Relaxed structures from a DFT study of Ta on Mo's site beside a vacancy of Te in free-standing monolayer 2H-MoTe2

They can include metastable forms and reference structures, such as a clean host or a free molecule. Learned potentials proposed many of the starting structures, and made any amorphous part.

A slab (Mo35TaTe71, charge +1), relaxed in r2SCAN+rVV10:
107
Lattice="21.2375 0 0 -10.6187 18.3922 0 0 0 20" pbc="T T F"
Te 0.001 2.093 8
Te 3.517 2.089 8.334
Te 17.724 2.088 8.342
Te -1.778 5.078 8.332
Te 1.782 5.08 8.328
Te 7.072 2.054 8.383
Te 10.619 2.051 8.4
Te 14.164 2.052 8.382
Te 5.312 5.118 8.376
Te 8.849 5.112 8.393
Te 12.389 5.111 8.394
Te 15.926 5.115 8.377
Te -3.541 8.166 8.382
Te 0 8.177 8.361
Te 3.542 8.17 8.38
Te 7.079 8.175 8.392
Te 10.619 8.179 8.404
Te 14.159 8.173 8.391
Te -5.312 11.239 8.402
Te -1.769 11.238 8.384
Te 1.77 11.239 8.385
Te 5.314 11.242 8.403
Te 12.384 11.249 8.395
Te 8.854 11.251 8.395
Te -7.073 14.303 8.362
Te -3.542 14.309 8.389
Te 0.001 14.309 8.393
Te 3.544 14.31 8.39
Te 7.077 14.306 8.368
Te 10.621 14.333 8.388
Te -8.866 17.389 8.373
Te -5.304 17.384 8.367
Te -1.765 17.376 8.379
Te 1.766 17.375 8.38
Te 5.306 17.384 8.37
Te 8.869 17.389 8.371
Mo -1.575 2.973 10.04
Mo 1.583 2.973 10.035
Mo 3.534 0.057 10.125
Mo 17.708 0.053 10.127
Ta 0.001 0.353 10.093
Mo 0.002 6.091 10.111
Mo 7.083 0.006 10.173
Mo 14.154 0.006 10.174
Mo 5.285 3.083 10.167
Mo 8.833 3.072 10.189
Mo 12.405 3.071 10.19
Mo 15.949 3.08 10.169
Mo 3.531 6.108 10.16
Mo 7.076 6.131 10.189
Mo 10.618 6.129 10.194
Mo 14.163 6.13 10.189
Mo 17.708 6.104 10.162
Mo -1.768 9.183 10.173
Mo 1.769 9.184 10.173
Mo 5.307 9.185 10.189
Mo 8.839 9.208 10.192
Mo 12.4 9.206 10.192
Mo 15.93 9.181 10.188
Mo -7.094 12.286 10.188
Mo -3.531 12.263 10.186
Mo 0 12.256 10.182
Mo 3.532 12.265 10.187
Mo 7.097 12.286 10.189
Mo 10.619 12.292 10.192
Mo -8.815 15.31 10.18
Mo -5.332 15.336 10.173
Mo -1.777 15.34 10.182
Mo 1.779 15.339 10.183
Mo 5.332 15.337 10.175
Mo 8.822 15.314 10.182
Mo 0 18.39 10.186
Te 3.389 2.08 11.899
Te 17.849 2.08 11.899
Te -1.69 4.978 11.902
Te 1.695 4.977 11.899
Te 0.001 8.116 11.944
Te -5.34 17.407 11.945
Te 5.341 17.407 11.947
Te -8.891 17.477 11.908
Te 8.896 17.478 11.911
Te 7.045 2.049 11.974
Te 10.618 2.048 11.977
Te 14.191 2.047 11.977
Te 5.286 5.106 11.977
Te 8.842 5.108 11.989
Te 12.395 5.107 11.989
Te 15.952 5.103 11.978
Te -3.519 8.139 11.971
Te 3.519 8.143 11.971
Te 7.072 8.172 11.99
Te 10.619 8.179 11.983
Te 14.166 8.17 11.991
Te -5.308 11.239 11.973
Te -1.765 11.224 11.978
Te 1.765 11.225 11.978
Te 5.31 11.242 11.975
Te 8.852 11.254 11.988
Te 12.388 11.253 11.987
Te -7.069 14.322 12
Te -3.55 14.317 11.973
Te 0 14.308 11.972
Te 3.55 14.318 11.975
Te 7.075 14.324 11.998
Te 10.622 14.347 11.979
Te -1.776 17.379 11.982
Te 1.776 17.379 11.982

A slab (Mo35TaTe71, charge +1), relaxed in HSE06:
107
Lattice="21.0747 0 0 -10.5374 18.2512 0 0 0 20" pbc="T T F"
Te 0 2.062 7.988
Te 3.492 2.069 8.317
Te 17.581 2.068 8.316
Te -1.773 5.039 8.296
Te 1.774 5.04 8.296
Te 0 8.118 8.339
Te -7.012 14.181 8.341
Te 7.013 14.181 8.342
Te 7.022 2.04 8.387
Te 10.537 2.04 8.405
Te 14.053 2.04 8.386
Te 5.283 5.078 8.368
Te 8.786 5.074 8.401
Te 12.289 5.074 8.4
Te 15.792 5.077 8.367
Te -3.521 8.106 8.367
Te 3.522 8.106 8.367
Te 7.032 8.109 8.393
Te 10.538 8.114 8.423
Te 14.043 8.109 8.393
Te -5.279 11.152 8.41
Te -1.758 11.156 8.367
Te 1.759 11.156 8.367
Te 5.28 11.152 8.41
Te 8.786 11.158 8.409
Te 12.289 11.158 8.407
Te -3.515 14.203 8.389
Te 0.001 14.203 8.387
Te 3.517 14.203 8.39
Te 10.538 14.214 8.406
Te -8.784 17.234 8.379
Te -5.255 17.247 8.363
Te -1.747 17.248 8.373
Te 1.748 17.248 8.373
Te 5.256 17.247 8.364
Te 8.785 17.234 8.378
Mo -1.577 2.956 10.001
Mo 1.575 2.958 10.001
Mo 3.517 0.06 10.11
Mo 17.559 0.061 10.11
Ta 0 0.349 10.088
Mo 5.23 3.059 10.149
Mo 15.845 3.059 10.148
Mo 0.001 6.035 10.07
Mo 3.504 6.055 10.134
Mo 17.572 6.055 10.133
Mo -1.757 9.116 10.144
Mo 1.757 9.115 10.145
Mo 7.032 0 10.163
Mo 10.538 -0.001 10.178
Mo 14.043 0 10.163
Mo 8.768 3.05 10.187
Mo 12.307 3.05 10.187
Mo 7.024 6.085 10.184
Mo 10.538 6.079 10.199
Mo 14.052 6.085 10.183
Mo 5.272 9.103 10.178
Mo 8.765 9.136 10.199
Mo 12.311 9.137 10.199
Mo 15.804 9.103 10.178
Mo -7.048 12.211 10.187
Mo -3.5 12.169 10.171
Mo 0 12.158 10.161
Mo 3.501 12.169 10.172
Mo 7.049 12.211 10.187
Mo 10.539 12.182 10.199
Mo -8.71 15.159 10.178
Mo -5.309 15.21 10.163
Mo -1.76 15.23 10.169
Mo 1.761 15.23 10.169
Mo 5.311 15.21 10.163
Mo 8.712 15.159 10.178
Te 3.347 2.065 11.873
Te 17.726 2.064 11.874
Te -1.676 4.941 11.858
Te 1.676 4.942 11.859
Te 0 8.046 11.898
Te -3.484 8.07 11.939
Te 3.485 8.07 11.939
Te -5.264 11.15 11.949
Te -3.519 14.209 11.947
Te 0 14.195 11.946
Te 3.52 14.209 11.947
Te -8.804 17.32 11.884
Te -5.296 17.272 11.926
Te 5.297 17.273 11.926
Te 8.806 17.321 11.885
Te 6.98 2.034 11.951
Te 10.538 2.032 11.966
Te 14.095 2.034 11.951
Te 5.237 5.063 11.953
Te 8.771 5.067 11.983
Te 12.305 5.067 11.983
Te 15.839 5.063 11.952
Te 7.011 8.102 11.985
Te 10.538 8.114 11.979
Te 14.065 8.102 11.984
Te -1.748 11.132 11.951
Te 1.749 11.133 11.951
Te 5.265 11.15 11.95
Te 8.777 11.165 11.986
Te 12.299 11.165 11.986
Te -7 14.206 12.012
Te 7.002 14.206 12.012
Te 10.538 14.236 11.961
Te -1.761 17.247 11.967
Te 1.761 17.247 11.967

A slab (Mo35TaTe71, charge +1, net moment 2 μB), relaxed in HSE06:
107
Lattice="21.0747 0 0 -10.5374 18.2512 0 0 0 20" pbc="T T F"
Te -8.732 17.189 8.121
Te 8.733 17.189 8.12
Te 0 2.05 8.206
Te 3.531 2.054 8.214
Te 17.544 2.055 8.213
Te -1.783 5.074 8.192
Te 1.784 5.074 8.191
Te 7.04 2.041 8.268
Te 10.538 2.035 8.299
Te 14.035 2.041 8.268
Te 5.272 5.078 8.293
Te 8.784 5.078 8.295
Te 12.291 5.078 8.295
Te 15.803 5.078 8.293
Te -3.52 8.114 8.276
Te 0 8.094 8.293
Te 3.521 8.114 8.277
Te 7.03 8.116 8.295
Te 10.538 8.11 8.299
Te 14.045 8.116 8.295
Te -5.266 11.147 8.293
Te 5.266 11.147 8.293
Te 8.782 11.145 8.29
Te 12.293 11.145 8.29
Te -1.758 11.152 8.285
Te 1.759 11.152 8.285
Te -7.024 14.182 8.287
Te -3.509 14.193 8.278
Te 0 14.194 8.292
Te 3.51 14.194 8.278
Te 7.025 14.182 8.286
Te 10.537 14.19 8.259
Te -5.255 17.249 8.274
Te -1.751 17.24 8.282
Te 1.752 17.24 8.282
Te 5.256 17.249 8.274
Ta 10.536 18.145 9.897
Mo 3.462 0.032 10.007
Mo 17.614 0.033 10.007
Mo -1.759 3.081 9.956
Mo 1.759 3.082 9.956
Mo 0.001 5.979 10.016
Mo 8.812 15.249 10.038
Mo 12.263 15.249 10.038
Mo 7.03 0.024 10.063
Mo 14.045 0.025 10.063
Mo 5.263 3.026 10.053
Mo 15.813 3.026 10.053
Mo 8.771 3.05 10.08
Mo 12.304 3.051 10.08
Mo -3.474 6.077 10.06
Mo 3.475 6.076 10.059
Mo 7.027 6.092 10.082
Mo 10.538 6.085 10.089
Mo 14.048 6.092 10.082
Mo -5.265 9.116 10.082
Mo -1.772 9.116 10.067
Mo 1.773 9.116 10.067
Mo 5.266 9.116 10.082
Mo 8.787 9.128 10.088
Mo 12.288 9.128 10.088
Mo -3.512 12.173 10.077
Mo 0 12.158 10.075
Mo 3.513 12.173 10.077
Mo 7.029 12.157 10.077
Mo 10.538 12.183 10.072
Mo 14.047 12.157 10.077
Mo -5.266 15.216 10.06
Mo -1.764 15.213 10.073
Mo 1.765 15.213 10.073
Mo 5.267 15.216 10.06
Mo 0 18.248 10.077
Te 3.435 2.04 11.8
Te 17.64 2.04 11.8
Te -1.72 4.998 11.835
Te 1.72 4.998 11.836
Te 5.249 5.061 11.84
Te 15.826 5.061 11.84
Te 0 8.045 11.808
Te -7.045 14.219 11.833
Te 7.046 14.22 11.833
Te 10.537 14.227 11.843
Te -8.802 17.297 11.84
Te -5.303 17.274 11.815
Te 5.304 17.274 11.815
Te 8.802 17.297 11.841
Te 7.009 2.034 11.864
Te 10.538 2.03 11.861
Te 14.066 2.034 11.864
Te 8.776 5.072 11.875
Te 12.299 5.072 11.876
Te -3.502 8.093 11.864
Te 3.503 8.093 11.864
Te 7.023 8.113 11.875
Te 10.538 8.111 11.88
Te 14.052 8.114 11.875
Te -1.756 11.143 11.861
Te 1.756 11.143 11.861
Te -5.265 11.153 11.867
Te 5.266 11.153 11.866
Te 8.786 11.161 11.871
Te 12.29 11.161 11.871
Te -3.521 14.205 11.863
Te 0 14.195 11.856
Te 3.522 14.205 11.863
Te -1.765 17.243 11.86
Te 1.766 17.243 11.86

A slab (Mo35TaTe71, charge +1), relaxed in HSE06:
107
Lattice="21.0747 0 0 -10.5374 18.2512 0 0 0 20" pbc="T T F"
Te -8.738 17.191 8.124
Te 8.738 17.191 8.123
Te 0 2.051 8.19
Te 3.529 2.058 8.203
Te 17.546 2.058 8.203
Te -1.785 5.067 8.194
Te 1.785 5.067 8.194
Te 7.039 2.042 8.264
Te 10.537 2.035 8.297
Te 14.036 2.042 8.264
Te 5.273 5.077 8.289
Te 8.784 5.079 8.29
Te 12.291 5.079 8.29
Te 15.802 5.077 8.289
Te -3.519 8.112 8.271
Te 0 8.091 8.286
Te 3.52 8.112 8.271
Te 7.03 8.117 8.293
Te 10.537 8.11 8.296
Te 14.045 8.117 8.293
Te -5.265 11.147 8.289
Te 5.265 11.147 8.289
Te 8.782 11.147 8.287
Te 12.293 11.147 8.287
Te -1.759 11.151 8.282
Te 1.759 11.151 8.282
Te -7.022 14.182 8.282
Te -3.508 14.194 8.273
Te 0 14.193 8.289
Te 3.508 14.194 8.273
Te 7.022 14.182 8.282
Te 10.537 14.192 8.263
Te -1.753 17.24 8.278
Te 1.752 17.24 8.278
Te -5.26 17.252 8.275
Te 5.26 17.252 8.275
Ta 10.537 18.169 9.899
Mo 3.455 0.047 10.002
Mo 17.62 0.047 10.002
Mo 5.259 3.023 10.05
Mo 15.816 3.023 10.049
Mo -1.759 3.062 9.951
Mo 1.759 3.062 9.951
Mo 0 5.981 10.011
Mo -8.802 15.249 10.037
Mo 8.802 15.249 10.036
Mo 7.031 0.027 10.058
Mo 14.043 0.027 10.058
Mo 8.769 3.053 10.076
Mo 12.305 3.053 10.076
Mo -3.479 6.078 10.055
Mo 3.48 6.077 10.056
Mo 7.029 6.091 10.078
Mo 10.537 6.084 10.086
Mo 14.046 6.091 10.078
Mo -5.262 9.116 10.078
Mo -1.77 9.113 10.063
Mo 1.77 9.113 10.063
Mo 5.262 9.116 10.078
Mo 8.787 9.129 10.085
Mo 12.288 9.129 10.085
Mo -3.513 12.173 10.073
Mo 0 12.156 10.071
Mo 3.513 12.173 10.073
Mo 7.027 12.157 10.074
Mo 10.537 12.181 10.07
Mo 14.048 12.157 10.074
Mo -5.265 15.213 10.056
Mo -1.765 15.213 10.069
Mo 1.765 15.213 10.069
Mo 5.265 15.213 10.056
Mo 0 18.246 10.072
Te 3.433 2.041 11.801
Te 17.641 2.041 11.801
Te -1.72 4.99 11.823
Te 1.72 4.99 11.823
Te 5.25 5.06 11.837
Te 15.825 5.06 11.837
Te 0 8.042 11.806
Te -7.042 14.219 11.832
Te 7.042 14.219 11.832
Te 10.537 14.229 11.838
Te -8.803 17.298 11.835
Te -5.308 17.278 11.806
Te 5.308 17.278 11.806
Te 8.803 17.299 11.835
Te 7.008 2.035 11.861
Te 10.537 2.031 11.855
Te 14.067 2.035 11.86
Te 8.776 5.072 11.873
Te 12.299 5.072 11.873
Te -3.501 8.091 11.861
Te 3.501 8.091 11.862
Te 7.022 8.114 11.871
Te 10.537 8.111 11.877
Te 14.053 8.114 11.871
Te -1.756 11.141 11.856
Te 1.756 11.141 11.856
Te -5.264 11.152 11.863
Te 5.264 11.152 11.864
Te 8.784 11.162 11.869
Te 12.29 11.162 11.869
Te -3.52 14.205 11.861
Te 0 14.195 11.851
Te 3.52 14.205 11.861
Te -1.766 17.244 11.856
Te 1.766 17.244 11.856

A slab (Mo35TaTe71, net moment 1 μB), relaxed in HSE06:
107
Lattice="21.0747 0 0 -10.5374 18.2512 0 0 0 20" pbc="T T F"
Te 0 2.078 8.007
Te 3.489 2.066 8.317
Te 17.585 2.066 8.317
Te -1.776 5.045 8.297
Te 1.776 5.045 8.297
Te 0 8.118 8.34
Te 7.018 2.038 8.388
Te 10.537 2.037 8.402
Te 14.056 2.038 8.388
Te 5.278 5.077 8.367
Te 8.784 5.072 8.405
Te 12.291 5.072 8.405
Te 15.796 5.077 8.367
Te -3.519 8.107 8.371
Te 3.519 8.107 8.371
Te 7.029 8.109 8.4
Te 10.537 8.112 8.416
Te 14.046 8.109 8.4
Te -5.274 11.15 8.402
Te 8.78 11.15 8.407
Te 12.295 11.15 8.407
Te -1.759 11.157 8.376
Te 1.759 11.157 8.376
Te 5.274 11.15 8.402
Te -7.016 14.181 8.354
Te -3.517 14.201 8.392
Te 0 14.201 8.384
Te 3.517 14.202 8.392
Te 7.016 14.181 8.355
Te 10.537 14.195 8.409
Te -8.791 17.233 8.352
Te -5.262 17.243 8.359
Te -1.751 17.246 8.38
Te 1.752 17.246 8.381
Te 5.262 17.243 8.36
Te 8.791 17.233 8.352
Mo -1.583 2.973 10.001
Mo 1.582 2.973 10.001
Mo 3.51 0.05 10.103
Mo 17.566 0.05 10.104
Ta 0 0.307 10.068
Mo 5.227 3.06 10.145
Mo 15.847 3.06 10.145
Mo 0 6.039 10.071
Mo 3.503 6.057 10.136
Mo 17.572 6.056 10.136
Mo -1.753 9.113 10.148
Mo 1.753 9.113 10.148
Mo 7.02 -0.002 10.162
Mo 10.537 0.002 10.178
Mo 14.055 -0.001 10.162
Mo 8.771 3.044 10.186
Mo 12.304 3.044 10.186
Mo 7.016 6.08 10.183
Mo 10.537 6.082 10.198
Mo 14.059 6.08 10.183
Mo 5.264 9.112 10.179
Mo 8.773 9.127 10.198
Mo 12.302 9.127 10.197
Mo 15.811 9.111 10.179
Mo -7.03 12.189 10.186
Mo -3.509 12.167 10.173
Mo 0 12.164 10.164
Mo 3.509 12.167 10.173
Mo 7.03 12.188 10.187
Mo 10.537 12.16 10.193
Mo -8.726 15.182 10.168
Mo -5.3 15.217 10.163
Mo -1.756 15.222 10.17
Mo 1.756 15.222 10.17
Mo 5.3 15.217 10.164
Mo 8.727 15.182 10.168
Te 6.974 2.032 11.946
Te 14.1 2.032 11.946
Te 3.344 2.057 11.867
Te 17.73 2.057 11.867
Te -1.679 4.946 11.859
Te 1.679 4.946 11.859
Te 0 8.044 11.902
Te -3.484 8.072 11.941
Te 3.484 8.072 11.941
Te -1.75 11.135 11.948
Te 1.75 11.135 11.948
Te -3.522 14.209 11.946
Te 3.522 14.209 11.947
Te 10.538 14.22 11.944
Te -8.814 17.33 11.89
Te -5.309 17.273 11.927
Te 5.309 17.274 11.926
Te 8.814 17.33 11.891
Te 10.537 2.029 11.967
Te 5.234 5.06 11.953
Te 8.769 5.065 11.978
Te 12.305 5.065 11.977
Te 15.841 5.06 11.953
Te 7.01 8.103 11.977
Te 10.537 8.112 11.983
Te 14.065 8.103 11.977
Te -5.261 11.148 11.959
Te 5.261 11.149 11.96
Te 8.774 11.159 11.982
Te 12.301 11.159 11.982
Te -7.012 14.21 11.993
Te 0 14.195 11.952
Te 7.013 14.21 11.993
Te -1.766 17.246 11.96
Te 1.766 17.246 11.96

A slab (Mo35TaTe71, net moment 1 μB), relaxed in HSE06:
107
Lattice="21.0747 0 0 -10.5374 18.2512 0 0 0 20" pbc="T T F"
Te 0 2.062 8.137
Te -8.752 17.194 8.149
Te 3.521 2.057 8.198
Te 17.553 2.057 8.199
Te -1.785 5.064 8.19
Te 1.785 5.064 8.19
Te 8.753 17.194 8.15
Te 7.03 2.039 8.264
Te 10.537 2.034 8.288
Te 14.044 2.039 8.264
Te 5.273 5.079 8.274
Te 8.783 5.078 8.283
Te 12.291 5.078 8.284
Te 15.801 5.079 8.275
Te -3.52 8.111 8.263
Te 0 8.095 8.269
Te 3.52 8.112 8.263
Te 7.028 8.116 8.283
Te 10.537 8.117 8.295
Te 14.046 8.116 8.282
Te -5.268 11.148 8.286
Te -1.756 11.148 8.27
Te 1.757 11.149 8.269
Te 5.268 11.149 8.286
Te 8.781 11.153 8.281
Te 12.294 11.153 8.281
Te -7.016 14.179 8.256
Te -3.51 14.192 8.269
Te 0 14.193 8.279
Te 3.511 14.192 8.269
Te 7.017 14.179 8.257
Te 10.537 14.199 8.283
Te -5.264 17.242 8.264
Te -1.753 17.239 8.267
Te 1.753 17.239 8.268
Te 5.265 17.243 8.264
Mo -1.73 3.049 9.937
Mo 1.73 3.049 9.937
Ta -10.537 18.249 9.913
Mo 3.475 0.049 9.993
Mo 7.029 0.013 10.049
Mo 14.045 0.014 10.049
Mo 17.601 0.05 9.994
Mo 5.249 3.038 10.04
Mo 15.825 3.038 10.04
Mo 0 5.995 9.997
Mo -3.486 6.076 10.044
Mo 3.486 6.076 10.044
Mo -8.753 15.225 10.034
Mo -5.276 15.204 10.048
Mo 5.276 15.204 10.048
Mo 8.754 15.226 10.035
Mo 8.77 3.051 10.067
Mo 12.305 3.051 10.067
Mo 7.025 6.09 10.069
Mo 10.537 6.084 10.077
Mo 14.049 6.091 10.069
Mo -1.767 9.111 10.051
Mo 1.766 9.112 10.051
Mo 5.264 9.112 10.068
Mo 8.776 9.132 10.076
Mo 12.299 9.132 10.076
Mo 15.811 9.112 10.068
Mo -7.027 12.172 10.066
Mo -3.504 12.167 10.063
Mo 0 12.153 10.059
Mo 3.504 12.167 10.063
Mo 7.027 12.172 10.066
Mo 10.537 12.164 10.065
Mo -1.762 15.214 10.059
Mo 1.763 15.214 10.059
Mo 0 18.246 10.062
Te 3.42 2.039 11.786
Te 6.999 2.031 11.842
Te 10.537 2.029 11.845
Te 14.075 2.031 11.843
Te 17.655 2.04 11.786
Te -1.717 4.986 11.801
Te 1.717 4.986 11.801
Te 5.249 5.063 11.832
Te 15.825 5.063 11.832
Te 0 8.044 11.798
Te -3.499 8.09 11.848
Te 3.499 8.09 11.847
Te -1.753 11.137 11.846
Te 1.753 11.138 11.846
Te -5.265 11.153 11.847
Te 5.265 11.153 11.847
Te -7.031 14.213 11.844
Te -3.52 14.203 11.844
Te 0 14.193 11.839
Te 3.52 14.203 11.844
Te 7.031 14.213 11.845
Te 10.538 14.231 11.812
Te -1.766 17.242 11.846
Te 1.766 17.242 11.846
Te -8.799 17.294 11.812
Te -5.311 17.269 11.798
Te 5.311 17.269 11.797
Te 8.8 17.295 11.814
Te 8.775 5.071 11.861
Te 12.299 5.071 11.861
Te 7.019 8.112 11.862
Te 10.537 8.117 11.86
Te 14.055 8.113 11.863
Te 8.781 11.166 11.86
Te 12.294 11.166 11.86

A slab (Mo35TaTe71, charge -1), relaxed in r2SCAN+rVV10:
107
Lattice="21.2375 0 0 -10.6187 18.3922 0 0 0 20" pbc="T T F"
Te -0.001 2.09 8.008
Te 3.51 2.077 8.309
Te 17.726 2.077 8.307
Te -1.786 5.084 8.293
Te 1.786 5.083 8.295
Te 0 8.179 8.335
Te -8.863 17.36 8.291
Te -5.305 17.374 8.339
Te 5.305 17.374 8.339
Te 8.864 17.36 8.29
Te 7.071 2.054 8.373
Te 10.618 2.052 8.39
Te 14.165 2.054 8.373
Te 5.313 5.117 8.359
Te 8.849 5.114 8.4
Te 12.388 5.114 8.4
Te 15.924 5.117 8.359
Te -3.543 8.17 8.368
Te 3.543 8.169 8.368
Te 7.08 8.177 8.399
Te 10.619 8.177 8.405
Te 14.157 8.177 8.398
Te -5.31 11.237 8.387
Te -1.772 11.241 8.373
Te 1.772 11.241 8.374
Te 5.31 11.237 8.387
Te 8.848 11.24 8.4
Te 12.389 11.24 8.4
Te -7.082 14.3 8.369
Te -3.542 14.306 8.377
Te 0 14.307 8.374
Te 3.542 14.306 8.377
Te 7.082 14.3 8.369
Te 10.619 14.301 8.368
Te -1.769 17.376 8.375
Te 1.768 17.376 8.375
Ta -0.001 0.225 10.013
Mo -1.591 2.998 9.998
Mo 1.589 2.997 10
Mo 3.522 0.031 10.085
Mo 17.717 0.031 10.084
Mo 5.271 3.081 10.139
Mo 15.966 3.08 10.138
Mo -3.525 6.105 10.138
Mo 0 6.089 10.075
Mo 3.525 6.104 10.138
Mo 8.856 15.332 10.143
Mo 12.381 15.331 10.143
Mo 7.064 0.003 10.155
Mo 10.618 0.003 10.174
Mo 14.172 0.003 10.155
Mo 8.838 3.064 10.182
Mo 12.399 3.064 10.182
Mo 7.063 6.127 10.183
Mo 10.618 6.134 10.197
Mo 14.173 6.127 10.183
Mo -5.297 9.191 10.18
Mo -1.763 9.181 10.152
Mo 1.762 9.181 10.152
Mo 5.296 9.191 10.18
Mo 8.847 9.197 10.196
Mo 12.39 9.197 10.196
Mo -7.071 12.27 10.181
Mo -3.539 12.26 10.172
Mo 0 12.261 10.165
Mo 3.539 12.26 10.172
Mo 7.071 12.269 10.181
Mo 10.618 12.273 10.184
Mo -5.321 15.343 10.156
Mo -1.77 15.33 10.167
Mo 1.77 15.33 10.167
Mo 5.32 15.343 10.155
Te 7.025 2.045 11.948
Te 14.212 2.045 11.948
Te 3.369 2.058 11.858
Te 17.869 2.058 11.857
Te -1.691 4.979 11.868
Te 1.69 4.979 11.869
Te -3.511 8.135 11.95
Te 0 8.106 11.916
Te 3.51 8.135 11.95
Te -5.363 17.409 11.924
Te 5.363 17.409 11.923
Te -8.904 17.477 11.884
Te 8.903 17.477 11.885
Te 10.619 2.043 11.971
Te 5.27 5.093 11.958
Te 8.835 5.103 11.979
Te 12.402 5.103 11.979
Te 15.967 5.093 11.957
Te 7.063 8.171 11.979
Te 10.618 8.178 11.992
Te 14.174 8.171 11.979
Te -5.301 11.24 11.972
Te -1.765 11.222 11.954
Te 1.765 11.222 11.953
Te 5.301 11.24 11.972
Te 8.845 11.256 11.979
Te 12.392 11.256 11.978
Te -7.095 14.34 11.955
Te -3.552 14.319 11.954
Te 0 14.306 11.96
Te 3.552 14.319 11.954
Te 7.094 14.34 11.955
Te 10.619 14.344 11.956
Te -1.786 17.378 11.956
Te 1.786 17.378 11.956

A slab (Mo35TaTe71, charge -1, net moment 2 μB), relaxed in r2SCAN+rVV10:
107
Lattice="21.2375 0 0 -10.6187 18.3922 0 0 0 20" pbc="T T F"
Te 3.584 2.011 8.095
Te 17.649 2.011 8.095
Te -1.761 5.153 8.084
Te 1.757 5.153 8.084
Te -8.776 17.348 8.087
Te 8.773 17.348 8.087
Te 7.117 2.034 8.161
Te 10.617 2.041 8.247
Te 14.116 2.033 8.161
Te 8.843 5.114 8.185
Te 12.391 5.114 8.185
Te -3.543 8.214 8.157
Te 3.539 8.214 8.157
Te 7.073 8.175 8.185
Te 10.617 8.18 8.244
Te 14.16 8.175 8.185
Te -5.303 11.242 8.245
Te 5.298 11.242 8.245
Te 8.847 11.248 8.187
Te 12.386 11.248 8.187
Te -1.765 11.252 8.176
Te 1.761 11.252 8.176
Te -7.044 14.28 8.158
Te -3.527 14.304 8.18
Te -0.002 14.304 8.237
Te 3.523 14.304 8.18
Te 7.04 14.28 8.158
Te -1.759 17.36 8.175
Te 1.755 17.36 8.175
Te 5.26 5.089 8.318
Te 15.974 5.089 8.318
Te -0.002 8.156 8.303
Te 10.617 14.359 8.312
Te -5.302 17.379 8.291
Te 5.298 17.379 8.291
Mo 7.172 0.039 9.998
Mo 14.062 0.039 9.998
Mo 3.463 0.081 9.999
Mo 17.771 0.081 9.999
Te -0.002 2.06 10.024
Mo 5.339 2.9 9.999
Mo 15.895 2.9 9.999
Mo 8.811 3.09 9.998
Mo 12.422 3.09 9.998
Mo 2.268 3.364 10.001
Mo 18.966 3.364 10.001
Mo -0.002 5.977 9.998
Mo 10.617 6.091 9.998
Mo -3.396 6.247 9.999
Mo 3.391 6.247 9.998
Mo 7.123 6.162 9.998
Mo 14.111 6.162 9.998
Mo -1.848 9.25 9.998
Mo 1.844 9.25 9.998
Mo 5.299 9.154 9.998
Mo 8.806 9.223 9.998
Mo 12.427 9.223 9.998
Mo 15.934 9.154 9.998
Mo -0.002 12.224 9.998
Mo 10.617 12.217 9.999
Mo -3.488 12.289 9.998
Mo 3.483 12.289 9.998
Mo 7.103 12.285 9.998
Mo 14.13 12.285 9.998
Mo -5.3 15.243 9.998
Mo 5.295 15.243 9.998
Mo -1.8 15.347 9.998
Mo 1.796 15.347 9.998
Mo -8.684 15.367 10
Mo 8.68 15.367 10
Ta 10.617 17.853 10.005
Mo -0.002 18.333 9.998
Te 10.617 2.04 11.749
Te 5.26 5.09 11.679
Te 15.973 5.09 11.679
Te -0.002 8.157 11.693
Te 10.617 14.358 11.687
Te -5.301 17.379 11.706
Te 5.297 17.379 11.706
Te 7.118 2.033 11.836
Te 14.115 2.033 11.835
Te 8.843 5.114 11.811
Te 12.39 5.114 11.811
Te -3.543 8.215 11.839
Te 3.539 8.215 11.839
Te 7.073 8.175 11.811
Te 10.617 8.18 11.752
Te 14.16 8.175 11.811
Te -5.302 11.241 11.751
Te 5.298 11.241 11.751
Te 8.847 11.248 11.81
Te 12.386 11.248 11.81
Te -1.765 11.252 11.819
Te 1.761 11.252 11.819
Te -7.043 14.279 11.84
Te -3.526 14.304 11.816
Te -0.002 14.304 11.758
Te 3.522 14.304 11.816
Te 7.038 14.279 11.84
Te -1.759 17.36 11.821
Te 1.755 17.36 11.821
Te 3.587 2.011 11.905
Te 17.647 2.011 11.905
Te -1.761 5.156 11.915
Te 1.757 5.156 11.915
Te -8.772 17.346 11.916
Te 8.769 17.346 11.916
